Relaxed structures from a DFT study of an O vacancy near the interface of Al2O3 on Al0.25Ga0.75N(0001)

They can include metastable forms and reference structures, such as a clean host or a free molecule. Learned potentials proposed many of the starting structures, and made any amorphous part.

A reaction's end (Al71Ga56H5N75O78, charge +1), relaxed in r2SCAN:
285
Lattice="11.4785 0 0 -0.4415 11.47 0 -0.3357 -0.4538 23.5157" pbc="T T T"
N 3.481 0.898 0.012
N 5.588 3.173 0.002
N 2.53 4.011 0.118
N 10.943 4.816 0.146
N 0.8 10.104 0.066
N 0.346 1.697 0.199
N 8.717 2.399 0.171
N 4.708 6.309 0.225
N 6.916 8.604 0.224
N 3.947 9.339 0.246
N 6.532 0.175 0.317
N 1.727 7.091 0.273
N 10.03 7.852 0.319
N 9.107 10.924 0.331
N 7.843 5.544 0.361
Al 5.159 1.454 0.729
Ga 2.176 2.188 0.729
Ga 7.329 3.684 0.744
Ga 10.49 3.021 0.786
Ga 4.318 4.475 0.77
Ga 1.234 5.268 0.823
Ga 0.342 8.368 0.84
Ga 2.56 10.629 0.759
Ga 10.952 11.343 0.808
Al 8.281 0.704 0.902
Ga 9.654 6.055 0.914
Ga 6.466 6.848 0.896
Al 3.468 7.595 0.853
Ga 8.667 9.095 0.921
Al 5.653 9.849 0.874
N 5.167 1.406 2.667
N 2.148 2.178 2.699
N 10.511 2.981 2.721
N 7.392 3.733 2.705
N 4.317 4.496 2.723
N 3.388 7.57 2.737
N 2.549 10.678 2.719
N 10.943 11.381 2.75
N 8.234 0.692 2.77
N 1.24 5.312 2.767
N 9.623 6.029 2.83
N 6.503 6.82 2.81
N 0.387 8.316 2.789
N 8.721 9.1 2.835
N 5.652 9.906 2.757
Al 3.438 0.939 3.339
Ga 5.628 3.199 3.342
Al 6.495 0.194 3.353
Ga 0.364 1.701 3.365
Ga 8.733 2.478 3.377
Ga 2.547 3.981 3.352
Ga 10.96 4.751 3.417
Ga 7.828 5.516 3.391
Ga 4.727 6.292 3.385
Al 1.674 7.059 3.384
Ga 10.074 7.833 3.42
Ga 6.947 8.609 3.442
Ga 3.861 9.375 3.359
Ga 0.806 10.123 3.397
Ga 9.163 10.9 3.408
N 6.519 0.187 5.247
N 3.405 0.902 5.252
N 0.312 1.727 5.316
N 8.784 2.483 5.324
N 5.643 3.22 5.288
N 2.544 3.982 5.298
N 7.81 5.549 5.331
N 4.786 6.319 5.329
N 1.661 7.043 5.279
N 3.837 9.393 5.305
N 0.825 10.133 5.341
N 10.932 4.709 5.362
N 10.035 7.85 5.358
N 6.988 8.575 5.38
N 9.171 10.847 5.354
Ga 8.283 0.685 5.936
Ga 5.173 1.433 5.911
Ga 2.099 2.196 5.948
Ga 7.415 3.737 5.932
Ga 4.317 4.51 5.904
Ga 9.609 6.033 5.936
Al 6.526 6.814 5.921
Ga 3.423 7.589 5.928
Ga 5.628 9.878 5.929
Al 2.549 10.638 5.928
Ga 11.39 -0.078 5.967
Al 10.507 2.96 5.961
Ga 1.228 5.262 5.963
Ga 0.35 8.336 5.951
Al 8.734 9.097 5.951
N 4.273 4.498 7.837
N 6.535 6.812 7.804
N 8.756 9.104 7.84
N 2.568 10.609 7.825
N -0.055 -0.049 7.92
N 8.289 0.709 7.889
N 5.163 1.447 7.856
N 2.061 2.23 7.921
N 10.503 2.906 7.864
N 7.443 3.702 7.877
N 1.258 5.229 7.932
N 9.622 6.016 7.872
N 3.434 7.628 7.874
N 0.353 8.32 7.893
N 5.586 9.88 7.87
Ga 5.631 3.238 8.44
Ga 4.76 6.303 8.416
Ga 6.964 8.622 8.447
Ga 6.507 0.195 8.506
Ga 3.397 0.923 8.508
Al 0.335 1.689 8.542
Al 8.754 2.45 8.466
Al 2.577 3.97 8.48
Ga 10.913 4.722 8.508
Ga 7.843 5.528 8.47
Ga 1.683 7.057 8.513
Ga 10.062 7.798 8.512
Al 3.857 9.383 8.475
Ga 0.811 10.099 8.54
Ga 9.199 10.89 8.508
N 8.786 2.467 10.346
N 4.77 6.28 10.333
N 5.609 3.269 10.373
N 2.661 3.977 10.386
N 7.818 5.538 10.415
N 6.942 8.696 10.379
N 3.859 9.416 10.369
N 6.471 0.203 10.465
N 3.372 0.887 10.473
N 0.309 1.679 10.486
N 10.885 4.698 10.479
N 1.699 7.03 10.483
N 10.067 7.763 10.455
N 0.853 10.047 10.503
N 9.218 10.887 10.453
Ga 7.413 3.716 10.903
Ga 1.245 5.199 10.884
Ga 5.131 1.508 11.011
Al 10.469 2.929 11.036
Al 4.389 4.562 10.976
Ga 6.506 6.862 10.956
Ga 3.499 7.599 10.972
Ga 8.751 9.109 10.998
Al 5.601 9.906 10.989
Ga 8.286 0.689 11.066
Ga 2.088 2.225 11.05
Ga 0.345 8.258 11.142
Al 2.557 10.599 11.107
Ga -0.056 -0.183 11.187
Ga 9.548 6.011 11.163
H 8.324 0.713 12.601
O 7.346 3.353 12.731
O 4.762 4.763 12.735
O 1.2 4.984 12.715
O 6.597 7.328 12.725
O 5.343 9.899 12.729
O 4.744 1.998 12.829
O 3.877 7.476 12.777
O 9.067 8.961 12.82
O 10.427 2.965 12.861
O 2.595 10.781 12.903
O 1.867 2.402 12.972
O 9.014 6.111 12.994
O 0.246 7.872 13.042
O -0.243 10.72 12.993
Al 8.157 7.641 13.541
Al 5.695 3.37 13.585
Al 8.778 2.828 13.712
Al 0.533 3.559 13.655
Al 5.325 8.287 13.689
Al 4.003 6.027 13.79
Al 0.86 6.371 13.767
Al 4.172 10.725 13.825
Al 3.32 2.132 13.947
Al 10.576 9.177 13.939
Al 1.149 11.142 14.179
O 8.708 1.28 14.631
O -0.339 5.339 14.575
O 2.422 6.169 14.653
O 6.969 8.56 14.744
O 5.557 0.384 14.811
O 4.111 3.523 14.781
Al 9.36 5.7 14.763
O 5.104 6.769 14.924
O 4.246 9.298 14.865
O 3.111 0.675 14.987
O 6.677 2.89 15.048
O 9.024 3.952 15.002
O 9.627 7.603 14.966
O 0.457 0.796 15.061
O 0.77 9.643 15.123
O 9.488 10.186 15.116
Al 10.185 0.436 15.251
Al 7.052 1.083 15.421
O 0.881 3.348 15.396
O 7.542 5.859 15.512
Al 8.006 9.547 15.825
Al 6.519 7.238 15.999
Al 7.502 4.127 16.099
Al 4.522 0.746 16.336
Al -0.08 4.737 16.306
Al 2.366 6.36 16.416
O 7.272 11.009 16.404
Al 0.563 1.924 16.543
Al 4.279 3.851 16.497
Al 4.046 9.028 16.554
O 10.329 1.253 16.791
O 9.775 5.697 16.76
O 2.532 8.101 16.755
Al 1.007 9.119 16.774
O 0.752 6.144 16.875
Al 9.666 7.489 16.865
O 6.152 1.342 17.031
O 8.003 8.174 16.96
O 3.807 2.265 17.102
O 5.876 4.42 17.077
O 5.332 7.957 17.234
O 3.248 5.092 17.285
O 10.821 8.784 17.297
O 3.957 10.662 17.298
O -0.205 3.408 17.538
O 8.5 3.695 17.592
Al 7.161 0.281 17.917
Al 9.613 2.378 17.924
O 1.528 1.337 18.001
Al 9.118 5.259 18.437
O 1.582 9.814 18.372
O 8.469 1.122 18.654
Al 3.186 2.218 18.75
Al 5.754 4.574 18.822
O 9.696 7.104 18.821
Al 5.094 7.607 18.965
Al 10.271 9.222 18.96
Al 1.517 -0.086 19.108
O 5.898 10.713 19.096
O 2.084 3.599 19.228
Al 2.9 5.232 19.247
O 8.673 10.033 19.217
Al 4.073 10.58 19.207
O -0.637 10.935 19.155
Al 0.246 3.392 19.338
O 4.632 5.938 19.258
O 3.756 8.739 19.289
O 7.441 5.045 19.382
O 1.666 6.56 19.379
Al 9.837 0.387 19.543
O 3.394 0.544 19.473
O 10.541 2.071 19.482
O 4.778 3.224 19.512
O 10.616 4.861 19.456
Al 1.94 8.367 19.531
Al -0.223 6.593 19.694
Al 7.1 9.6 19.735
O 6.569 7.968 19.802
O 0.104 8.431 19.937
Al 7.428 4.234 20.924
O 1.566 -0.335 21.017
O 6.889 2.475 21.125
O 0.53 3.595 21.225
O 3.087 5.045 21.18
O 3.984 10.561 21.196
O 9.276 0.506 21.286
O 2.048 8.605 21.345
O 3.395 2.222 21.434
Al 5.134 2.925 21.419
O 10.73 6.325 21.449
Al 3.161 0.381 21.55
O 9.025 3.713 21.467
O 5.802 4.704 21.495
O 7.167 9.73 21.504
O 4.864 7.582 21.588
O 10.033 9.225 21.624
Al 0.45 9.515 21.633
Al 8.453 1.993 21.831
Al 2.225 3.586 21.75
Al 10.6 4.538 21.762
Al 6.748 7.948 21.772
Al 4.494 5.86 21.875
Al 3.689 8.933 21.889
Al 9.444 7.468 21.981
Al 8.728 10.362 22.028
H 0.013 1.219 22.692
H 6.228 -0.362 22.81
H 1.361 6.663 22.767
H 7.541 5.342 22.889

A reaction's end (Al71Ga56H5N75O78, charge +1), relaxed in r2SCAN:
285
Lattice="11.4785 0 0 -0.4415 11.47 0 -0.3357 -0.4538 23.5157" pbc="T T T"
N 3.499 0.886 0.021
N 5.585 3.161 0.026
N 2.541 4.009 0.13
N 0.816 10.083 0.067
N 0.372 1.679 0.204
N 8.754 2.374 0.175
N 10.983 4.799 0.156
N 4.71 6.308 0.2
N 6.937 8.577 0.215
N 3.97 9.33 0.246
N 6.549 0.159 0.331
N 1.747 7.085 0.281
N 10.034 7.832 0.305
N 9.127 10.91 0.348
Al 5.178 1.445 0.74
Ga 2.194 2.183 0.733
Ga 7.361 3.688 0.697
Ga 10.509 3.005 0.781
Ga 4.332 4.471 0.766
Ga 1.246 5.265 0.839
Ga 9.575 5.996 0.786
Ga 6.554 6.741 0.752
Ga 0.344 8.339 0.835
Ga 2.575 10.615 0.763
Ga 10.973 11.33 0.815
Al 8.3 0.699 0.906
Al 3.491 7.587 0.857
Ga 8.683 9.074 0.916
Al 5.68 9.823 0.876
N 5.176 1.386 2.677
N 2.159 2.166 2.705
N 10.523 2.963 2.722
N 7.403 3.716 2.683
N 4.324 4.484 2.721
N 9.607 6.003 2.748
N 6.532 6.779 2.715
N 3.401 7.558 2.74
N 2.557 10.662 2.723
N 8.245 0.674 2.777
N 1.249 5.302 2.779
N 0.393 8.297 2.786
N 8.731 9.083 2.829
N 5.665 9.884 2.759
N 10.955 11.366 2.757
Al 3.446 0.924 3.341
Ga 5.641 3.186 3.325
Ga 4.76 6.279 3.348
Al 6.506 0.174 3.353
Ga 0.374 1.689 3.366
Ga 8.741 2.466 3.365
Ga 2.556 3.97 3.352
Ga 10.95 4.746 3.383
Ga 7.836 5.493 3.36
Al 1.685 7.046 3.383
Ga 10.072 7.794 3.382
Ga 6.956 8.563 3.403
Ga 3.873 9.361 3.359
Ga 0.811 10.104 3.397
Ga 9.171 10.882 3.405
N 6.522 0.17 5.251
N 3.406 0.888 5.258
N 0.314 1.715 5.322
N 8.784 2.469 5.321
N 5.647 3.206 5.282
N 2.546 3.969 5.302
N 10.926 4.7 5.343
N 7.812 5.535 5.313
N 4.798 6.308 5.308
N 1.664 7.032 5.28
N 10.035 7.828 5.336
N 3.841 9.381 5.308
N 0.826 10.119 5.346
N 6.989 8.55 5.357
N 9.173 10.831 5.356
Ga 8.285 0.671 5.933
Ga 5.176 1.42 5.906
Ga 2.101 2.183 5.948
Ga 7.416 3.726 5.921
Ga 4.322 4.5 5.891
Ga 1.222 5.249 5.948
Ga 9.605 6.018 5.926
Al 6.532 6.797 5.911
Ga 3.43 7.574 5.916
Ga 0.344 8.321 5.94
Al 8.734 9.076 5.932
Ga 5.635 9.858 5.92
Al 2.551 10.625 5.929
Ga 11.391 -0.091 5.966
Al 10.506 2.952 5.951
N 4.269 4.487 7.834
N 6.533 6.799 7.8
N 8.75 9.09 7.833
N 2.565 10.6 7.832
N -0.061 -0.059 7.927
N 8.283 0.697 7.895
N 5.159 1.435 7.859
N 2.057 2.219 7.927
N 10.496 2.899 7.865
N 7.438 3.693 7.876
N 1.246 5.218 7.927
N 9.614 6.006 7.872
N 3.428 7.616 7.87
N 0.341 8.311 7.892
N 5.584 9.866 7.873
Ga 5.627 3.225 8.436
Ga 4.756 6.294 8.406
Ga 6.962 8.608 8.445
Ga 6.5 0.183 8.509
Ga 3.394 0.915 8.514
Al 0.329 1.682 8.541
Al 8.747 2.441 8.465
Al 2.568 3.963 8.473
Ga 10.904 4.713 8.508
Ga 7.837 5.516 8.471
Ga 1.672 7.045 8.498
Ga 10.052 7.787 8.512
Al 3.852 9.37 8.473
Ga 0.807 10.089 8.538
Ga 9.192 10.875 8.505
N 4.759 6.275 10.326
N 8.771 2.46 10.352
N 5.6 3.259 10.375
N 2.643 3.975 10.385
N 7.804 5.53 10.428
N 6.936 8.683 10.386
N 3.847 9.405 10.376
N 6.454 0.194 10.482
N 3.362 0.885 10.491
N 0.297 1.677 10.494
N 10.867 4.692 10.489
N 1.676 7.023 10.475
N 10.051 7.755 10.469
N 0.847 10.042 10.51
N 9.208 10.875 10.459
Ga 7.399 3.705 10.914
Ga 1.228 5.195 10.887
Ga 5.116 1.509 11.038
Al 10.453 2.922 11.044
Al 4.375 4.554 10.958
Ga 6.49 6.854 10.957
Ga 3.475 7.583 10.957
Ga 8.74 9.101 11.013
Al 5.59 9.89 10.987
Ga 8.275 0.679 11.066
Ga 2.077 2.226 11.06
Ga 0.333 8.255 11.136
Al 2.55 10.595 11.12
Ga -0.064 -0.184 11.181
Ga 9.53 6.002 11.176
H 8.317 0.709 12.603
O 4.722 4.752 12.714
O 1.175 5.002 12.727
O 6.562 7.322 12.742
O 5.332 9.843 12.734
O 7.331 3.364 12.755
O 3.802 7.42 12.773
O 4.723 2.033 12.867
O 10.4 2.965 12.875
O 9.041 8.953 12.855
O 2.603 10.789 12.926
O 1.853 2.429 12.986
O 8.977 6.107 13.033
O -0.245 10.734 12.995
O 0.208 7.887 13.054
Al 5.682 3.403 13.605
Al 8.127 7.626 13.553
Al 8.758 2.824 13.731
Al 0.502 3.571 13.669
Al 5.238 8.218 13.659
Al 3.872 5.94 13.781
Al 0.779 6.375 13.784
Al 4.181 10.687 13.827
Al 10.585 9.206 13.932
Al 3.301 2.203 13.985
Al 1.149 11.193 14.183
O 8.67 1.263 14.639
O -0.408 5.301 14.57
O 2.325 6.189 14.681
O 5.533 0.363 14.81
O 4.08 3.634 14.818
Al 9.292 5.669 14.811
O 6.995 8.441 14.848
O 5.004 6.689 14.879
O 4.255 9.255 14.874
O 3.078 0.749 15.021
O 0.428 0.831 15.047
O 6.619 2.899 15.089
O 8.983 3.912 15.059
O 9.647 7.579 15.053
O 0.798 9.7 15.134
O 9.499 10.187 15.123
Al 10.168 0.448 15.259
Al 7.024 1.069 15.413
O 0.874 3.375 15.41
O 7.493 5.808 15.546
Al 8.052 9.498 15.836
Al 6.354 7.078 15.924
Al 7.466 4.089 16.194
Al 4.502 0.774 16.34
Al -0.138 4.725 16.315
Al 2.257 6.415 16.437
O 7.258 10.929 16.416
Al 0.56 1.935 16.553
Al 4.289 3.924 16.566
Al 4.064 9.029 16.578
O 10.311 1.278 16.787
O 9.713 5.611 16.817
O 0.572 6.296 16.783
O 2.525 8.136 16.771
Al 1.054 9.226 16.795
Al 10.007 7.368 16.893
O 6.166 1.323 17.018
O 3.833 2.307 17.12
O 8.188 8.145 17.068
O 5.885 4.459 17.228
O 5.37 7.919 17.211
O 3.168 5.155 17.276
O -0.589 8.848 17.328
O 3.963 10.673 17.285
O -0.204 3.414 17.55
O 8.448 3.675 17.695
Al 7.169 0.267 17.909
O 1.519 1.336 17.99
Al 9.604 2.376 17.955
H 7.928 8.222 17.997
O 1.625 9.866 18.405
Al 9.089 5.213 18.572
O 8.48 1.09 18.653
Al 3.267 2.254 18.797
O 9.786 7.127 18.822
Al 5.114 7.594 18.975
Al 10.296 9.225 19.001
Al 1.52 -0.046 19.134
Al 5.863 4.548 19.058
O 5.878 10.767 19.117
O 2.111 3.61 19.205
Al 2.904 5.254 19.243
O 3.784 8.746 19.235
O 8.655 10.001 19.204
Al 4.056 10.598 19.206
O -0.634 10.937 19.186
Al 0.273 3.381 19.348
O 4.64 5.931 19.263
O 1.673 6.59 19.31
O 3.398 0.566 19.477
O 10.557 2.064 19.482
O 4.806 3.161 19.539
O 10.674 4.872 19.464
Al 1.969 8.391 19.526
Al 9.847 0.393 19.562
O 7.532 5.075 19.643
Al -0.178 6.596 19.735
O 6.629 8.039 19.698
Al 7.071 9.7 19.812
O 0.147 8.449 19.966
O 1.582 -0.324 21.033
O 0.564 3.564 21.219
O 3.007 5.104 21.168
O 3.99 10.567 21.183
O 9.267 0.506 21.282
O 6.916 2.591 21.28
O 2.095 8.605 21.336
O 3.401 2.234 21.448
O 5.669 4.728 21.406
Al 5.169 2.928 21.45
O 9.117 3.703 21.476
Al 7.48 4.53 21.478
O 10.756 6.324 21.465
O 4.907 7.607 21.533
Al 3.174 0.396 21.569
O 10.046 9.247 21.606
Al 0.479 9.516 21.639
O 7.159 9.758 21.55
Al 8.485 2.043 21.822
Al 2.242 3.597 21.768
Al 10.651 4.516 21.782
Al 6.798 7.95 21.792
Al 4.435 5.894 21.855
Al 3.723 8.947 21.899
Al 9.461 7.482 21.974
Al 8.746 10.376 22.052
H 0.04 1.203 22.697
H 6.251 -0.364 22.824
H 1.383 6.644 22.775
N 7.521 4.999 23.493

A reaction's end (Al71Ga56H5N75O78, charge +1), relaxed in r2SCAN:
285
Lattice="11.4785 0 0 -0.4415 11.47 0 -0.3357 -0.4538 23.5157" pbc="T T T"
N 3.482 0.891 0.008
N 5.574 3.194 0.02
N 8.707 2.41 0.136
N 2.52 4.005 0.111
N 10.924 4.801 0.095
N 0.79 10.093 0.053
N 0.343 1.688 0.187
N 7.831 5.509 0.194
N 4.716 6.297 0.18
N 6.92 8.591 0.208
N 3.946 9.33 0.243
N 6.527 0.171 0.305
N 1.723 7.081 0.261
N 10.012 7.841 0.312
N 9.098 10.923 0.317
Al 5.162 1.465 0.72
Ga 2.17 2.182 0.72
Ga 10.466 3.008 0.747
Ga 7.33 3.69 0.738
Ga 4.309 4.472 0.761
Ga 1.207 5.254 0.794
Ga 6.501 6.79 0.841
Al 3.474 7.576 0.834
Ga 0.341 8.355 0.835
Ga 2.556 10.626 0.755
Ga 10.945 11.344 0.8
Al 8.274 0.722 0.876
Ga 9.599 6.014 0.861
Ga 8.666 9.104 0.917
Al 5.652 9.85 0.863
N 5.162 1.4 2.662
N 2.143 2.171 2.691
N 10.504 2.973 2.697
N 7.386 3.724 2.706
N 4.307 4.496 2.717
N 1.226 5.305 2.745
N 3.387 7.56 2.72
N 5.652 9.898 2.744
N 2.543 10.67 2.712
N 10.937 11.374 2.74
N 8.231 0.688 2.752
N 9.608 6.018 2.789
N 6.506 6.806 2.767
N 0.38 8.308 2.777
N 8.717 9.095 2.824
Al 6.493 0.191 3.341
Al 3.433 0.934 3.331
Ga 5.62 3.195 3.331
Ga 2.537 3.978 3.339
Ga 3.858 9.365 3.346
Ga 0.357 1.7 3.351
Ga 8.73 2.472 3.365
Ga 10.947 4.743 3.392
Ga 7.822 5.505 3.375
Ga 4.731 6.285 3.368
Al 1.671 7.047 3.367
Ga 10.064 7.816 3.399
Ga 6.942 8.592 3.422
Ga 0.798 10.117 3.39
Ga 9.156 10.899 3.397
N 6.516 0.182 5.238
N 3.4 0.897 5.247
N 0.307 1.723 5.307
N 8.78 2.477 5.316
N 5.638 3.216 5.282
N 2.538 3.978 5.29
N 10.924 4.704 5.344
N 7.806 5.545 5.319
N 4.786 6.315 5.315
N 1.658 7.037 5.265
N 10.03 7.841 5.341
N 3.834 9.387 5.294
N 0.82 10.127 5.335
N 9.167 10.841 5.345
N 6.984 8.566 5.364
Ga 8.279 0.681 5.93
Ga 5.169 1.43 5.904
Ga 2.094 2.192 5.941
Ga 7.41 3.732 5.923
Ga 4.312 4.506 5.895
Ga 9.603 6.026 5.926
Al 6.524 6.808 5.915
Ga 3.421 7.583 5.918
Ga 0.345 8.329 5.939
Al 8.731 9.09 5.937
Ga 5.625 9.872 5.918
Al 2.546 10.633 5.921
Ga 11.386 -0.081 5.96
Al 10.502 2.957 5.952
Ga 1.22 5.257 5.951
N 4.271 4.495 7.832
N 6.533 6.807 7.799
N 8.754 9.099 7.83
N 2.567 10.607 7.821
N -0.057 -0.051 7.916
N 8.286 0.707 7.886
N 5.16 1.446 7.852
N 2.058 2.228 7.918
N 10.499 2.904 7.86
N 7.44 3.699 7.873
N 1.253 5.226 7.925
N 9.618 6.011 7.866
N 3.432 7.624 7.867
N 0.349 8.316 7.885
N 5.584 9.876 7.863
Ga 5.629 3.235 8.441
Ga 4.758 6.299 8.414
Ga 6.962 8.618 8.44
Ga 6.503 0.193 8.502
Ga 3.396 0.921 8.507
Al 0.332 1.689 8.54
Al 8.75 2.448 8.467
Al 2.574 3.968 8.476
Ga 10.909 4.719 8.505
Ga 7.84 5.523 8.469
Ga 1.68 7.053 8.506
Ga 10.059 7.793 8.506
Al 3.855 9.379 8.471
Ga 0.809 10.096 8.534
Ga 9.196 10.886 8.501
N 4.77 6.278 10.333
N 8.781 2.466 10.352
N 5.61 3.269 10.378
N 2.659 3.977 10.386
N 7.816 5.534 10.418
N 6.941 8.695 10.375
N 3.858 9.415 10.368
N 9.218 10.885 10.448
N 6.466 0.204 10.463
N 3.371 0.889 10.477
N 0.306 1.682 10.491
N 10.882 4.695 10.479
N 1.698 7.029 10.48
N 10.065 7.758 10.453
N 0.853 10.046 10.501
Ga 7.411 3.714 10.92
Ga 1.242 5.198 10.883
Ga 5.128 1.511 11.022
Al 10.463 2.929 11.046
Al 4.388 4.561 10.982
Ga 6.506 6.862 10.954
Ga 3.499 7.598 10.971
Ga 8.751 9.108 10.994
Al 5.601 9.906 10.984
Ga 8.283 0.684 11.067
Ga 2.088 2.227 11.057
Ga 0.344 8.257 11.136
Al 2.557 10.6 11.11
Ga -0.056 -0.182 11.181
Ga 9.545 6.006 11.166
H 8.315 0.691 12.602
O 4.755 4.761 12.744
O 1.191 4.987 12.715
O 6.606 7.33 12.725
O 5.353 9.899 12.727
O 4.747 2.015 12.848
O 7.35 3.367 12.759
O 3.883 7.475 12.777
O 9.074 8.961 12.819
O 10.418 2.976 12.876
O 2.603 10.79 12.908
O 1.874 2.413 12.983
O 9.011 6.097 13.007
O 0.243 7.878 13.043
O -0.237 10.734 12.991
Al 8.168 7.641 13.542
Al 5.7 3.383 13.617
Al 8.775 2.844 13.749
Al 0.532 3.562 13.659
Al 5.331 8.285 13.686
Al 4 6.027 13.794
Al 0.854 6.375 13.766
Al 4.184 10.729 13.821
Al 10.586 9.197 13.93
Al 3.326 2.158 13.972
Al 1.154 11.162 14.183
O 8.695 1.278 14.632
O -0.343 5.343 14.581
O 2.417 6.173 14.651
O 5.551 0.394 14.819
O 4.136 3.541 14.825
Al 9.351 5.69 14.783
O 6.976 8.55 14.751
O 5.107 6.765 14.925
O 4.257 9.301 14.86
O 3.1 0.696 15.002
O 9.616 7.599 14.971
O 0.447 0.799 15.071
O 6.681 2.906 15.093
O 9.032 3.939 15.071
O 0.776 9.654 15.117
O 9.49 10.189 15.118
Al 10.174 0.443 15.26
Al 7.048 1.083 15.438
O 0.883 3.35 15.401
O 7.538 5.844 15.547
Al 8.009 9.545 15.829
Al 6.519 7.23 16.002
Al 7.494 4.132 16.18
Al 4.514 0.752 16.348
Al -0.068 4.736 16.304
Al 2.377 6.36 16.414
O 7.271 11.003 16.406
Al 4.048 9.036 16.547
Al 0.556 1.928 16.55
Al 4.328 3.856 16.557
O 2.537 8.105 16.747
O 10.312 1.283 16.788
O 9.793 5.708 16.771
Al 1.019 9.128 16.765
O 0.768 6.134 16.885
Al 9.674 7.5 16.857
O 8.009 8.178 16.979
O 6.15 1.327 17.051
O 3.811 2.267 17.124
O 5.909 4.399 17.206
O 5.33 7.956 17.23
O 3.275 5.117 17.295
O 10.835 8.786 17.288
O 3.957 10.661 17.3
O -0.218 3.42 17.544
O 8.479 3.731 17.717
Al 7.161 0.263 17.932
O 1.51 1.348 18.014
Al 9.6 2.387 17.951
Al 9.187 5.283 18.444
O 1.578 9.817 18.367
O 8.477 1.103 18.647
Al 3.231 2.229 18.788
O 9.742 7.119 18.84
Al 5.058 7.598 18.942
Al 5.823 4.563 18.992
Al 10.297 9.227 18.952
Al 1.524 -0.078 19.108
O 5.915 10.638 19.078
O 2.094 3.602 19.209
Al 2.908 5.227 19.235
O 8.692 10.007 19.201
Al 4.087 10.58 19.214
O -0.634 10.942 19.169
Al 0.271 3.368 19.329
O 7.487 5.46 19.27
O 4.639 5.936 19.301
O 3.754 8.74 19.28
O 1.685 6.573 19.374
O 3.4 0.533 19.465
O 10.533 2.081 19.494
O 4.778 3.21 19.526
O 10.648 4.857 19.49
H 7.322 6.417 19.484
Al 1.948 8.379 19.527
Al 9.838 0.396 19.562
Al -0.177 6.596 19.701
Al 7.132 9.539 19.697
O 6.583 7.891 19.773
O 0.119 8.445 19.951
O 1.576 -0.344 21.015
O 6.684 1.966 21.19
O 0.528 3.551 21.214
O 3.071 5.03 21.165
O 3.984 10.544 21.187
O 9.259 0.518 21.282
O 2.049 8.594 21.344
O 3.393 2.208 21.419
Al 5.209 2.841 21.392
O 8.848 3.82 21.446
O 5.868 4.706 21.361
O 10.773 6.307 21.45
Al 3.173 0.38 21.55
O 7.218 9.627 21.47
O 4.844 7.577 21.568
O 9.999 9.187 21.615
Al 0.461 9.513 21.626
Al 2.227 3.562 21.747
Al 10.558 4.484 21.69
Al 8.294 2.028 21.755
Al 7.577 5.069 21.845
Al 4.49 5.823 21.827
Al 6.648 7.949 21.813
Al 3.673 8.935 21.897
Al 9.539 7.448 21.997
Al 8.724 10.381 22.016
H 0.004 1.211 22.681
H 6.212 -0.3 22.794
H 1.356 6.652 22.756
